Relaxed point defects in La4Ni3O10 (Cmce)

Each is one defect in a periodic cell, named by the atoms that it adds and removes. Nearby atoms may have rearranged, and its site needn't be the most stable one. Unless it was free, the lattice is the bulk crystal's, which may come from another functional.

One O vacancy (La32Ni24O79, net moment 32 μB), relaxed in r2SCAN:
135
Lattice="0 0 10.9961 10.8147 0 -16.4942 -24.3331 13.9351 49.4825" pbc="T T T"
O 6.889 0.241 -9.774
O 9.629 0.351 -9.51
Ni 8.119 0.011 -8.259
O 5.435 1.885 -5.829
O 6.915 0.185 -4.305
O 9.616 0.246 -3.968
O 4.213 0.256 -3.982
Ni 2.69 0.021 -2.769
Ni 8.108 0.012 -2.752
La 5.474 1.895 -2.765
O 2.715 1.909 -2.392
O 5.393 1.885 -0.322
La 2.827 1.898 0.006
O 1.508 0.262 1.204
O 1.366 3.685 1.359
O 4.089 3.755 1.352
O 4.214 0.187 1.514
La 0.095 1.907 2.629
Ni 2.698 0.021 2.747
La 5.487 1.875 2.736
Ni 2.722 3.865 2.768
O 2.799 1.91 3.01
O 1.334 3.887 4.191
Ni -0.009 0.005 5.519
La 2.886 1.904 5.466
Ni 0.027 3.646 5.482
O -0.013 6.158 5.701
O 1.477 0.359 6.664
O -1.3 3.585 6.789
O 1.329 3.619 6.814
O 4.092 3.697 6.856
La 0.013 5.538 8.121
Ni -2.669 3.859 8.245
Ni 2.715 3.865 8.247
La 0.087 1.897 8.303
O -2.758 1.902 8.603
O -1.303 4.103 9.617
O 1.355 4.103 9.631
O -0.03 1.892 10.715
La -2.655 1.885 11.003
Ni 0.021 3.894 10.986
La -2.662 5.531 11.076
O 0.016 6.027 11.293
O -1.325 3.697 12.35
O -4.049 3.761 12.355
O -2.603 5.977 13.627
La -5.405 5.537 13.697
Ni -2.671 3.854 13.764
La 0.016 5.529 13.757
O -2.819 1.902 14
O -6.73 4.105 15.138
O -1.251 3.845 15.153
O -4.027 4.077 15.155
La -5.412 8.395 16.443
La -2.755 1.904 16.468
Ni -5.384 3.909 16.488
La -2.625 5.533 16.525
O -5.387 6.045 16.726
O -4.054 3.701 17.859
O -2.645 5.993 18.972
O -8.18 5.984 19.109
La -5.379 5.534 19.185
O -5.421 7.895 19.457
O -6.728 4.087 20.64
O -4.031 4.126 20.644
O -8.126 7.92 21.777
La -5.425 8.394 21.942
Ni -5.381 3.908 21.984
La -8.146 5.535 22.029
Ni -8.127 10.069 22
O -5.419 6.048 22.237
O -6.771 9.85 23.374
O -9.474 9.905 23.399
O -8.133 5.997 24.48
La -8.127 8.395 24.794
O -10.809 7.894 24.975
O -5.425 7.891 24.975
O -9.499 10.234 26.125
O -8.119 7.905 27.281
La -10.817 8.384 27.453
Ni -8.129 10.061 27.5
La -10.897 12.034 27.477
La -8.119 5.536 27.565
O -12.178 9.83 28.874
O -9.479 9.857 28.878
O -6.767 9.872 28.872
O -10.829 12.065 29.867
Ni -10.838 10.074 30.227
La -13.516 8.389 30.318
La -8.127 8.402 30.304
O -10.814 7.905 30.462
O -12.2 10.256 31.596
O -9.49 10.268 31.606
O -13.542 7.914 32.774
La -10.818 8.445 32.932
Ni -13.543 10.07 33.003
La -10.912 12.06 33.008
O -13.498 12.048 33.339
O -14.886 9.854 34.381
O -12.19 9.865 34.383
O -16.14 12.053 35.459
O -10.89 12.06 35.463
Ni -16.235 10.058 35.734
Ni -10.842 10.06 35.743
La -13.521 8.391 35.785
La -13.585 12.064 35.754
O -17.595 10.232 37.093
O -14.895 10.223 37.117
O -12.192 10.212 37.107
O -15.032 13.868 37.322
O -13.524 7.9 38.276
Ni -13.539 10.029 38.499
La -16.303 12.058 38.451
O -13.488 12.006 38.807
O -14.881 9.821 39.884
O -16.168 12.057 40.86
Ni -16.239 10.068 41.223
La -19.01 12.028 41.229
La -13.607 12.023 41.229
O -17.731 13.657 42.453
O -17.599 10.246 42.589
O -14.901 10.24 42.613
O -15.025 13.687 42.763
La -16.305 12.039 44.002
Ni -18.922 13.916 43.973
Ni -13.523 13.931 43.978
O -18.939 12.034 44.313
La -19.031 12.043 46.734
O -23.148 13.693 47.939
O -17.731 13.69 47.951
O -20.432 13.673 48.262
Ni -18.932 13.915 49.473
O -18.879 12.036 49.803
O -23.21 13.913 53.442
O -20.442 13.696 53.764
